Relaxed crystal structures

LuInO3 (P63cm), relaxed in PBE0:
{"group": "P6_3cm", "cell": {"a": 6.208, "c": 12.187}, "sites": [["Lu", "2a", 0, 0, 0], ["Lu", "4b", "1/3", "2/3", 0.0351], ["In", "6c", 0.3333, 0, 0.2696], ["O", "2a", 0, 0, 0.3047], ["O", "4b", "1/3", "2/3", 0.2391], ["O", "6c", 0.3042, 0, 0.0975], ["O", "6c", 0.365, 0, 0.4396]]}

LuInO3 (Ibca), relaxed in PBE0:
{"group": "Ibca", "cell": {"a": 10.264, "b": 10.287, "c": 10.272}, "sites": [["In", "8b", 0.25, 0.25, 0.25], ["In", "8c", 0.4662, 0, 0.25], ["Lu", "8d", 0.25, 0.4676, 0], ["Lu", "8e", 0, 0.25, 0.4656], ["O", "16f", 0.391, 0.1525, 0.3785], ["O", "16f", 0.3821, 0.393, 0.1542], ["O", "16f", 0.1553, 0.3781, 0.3887]]}
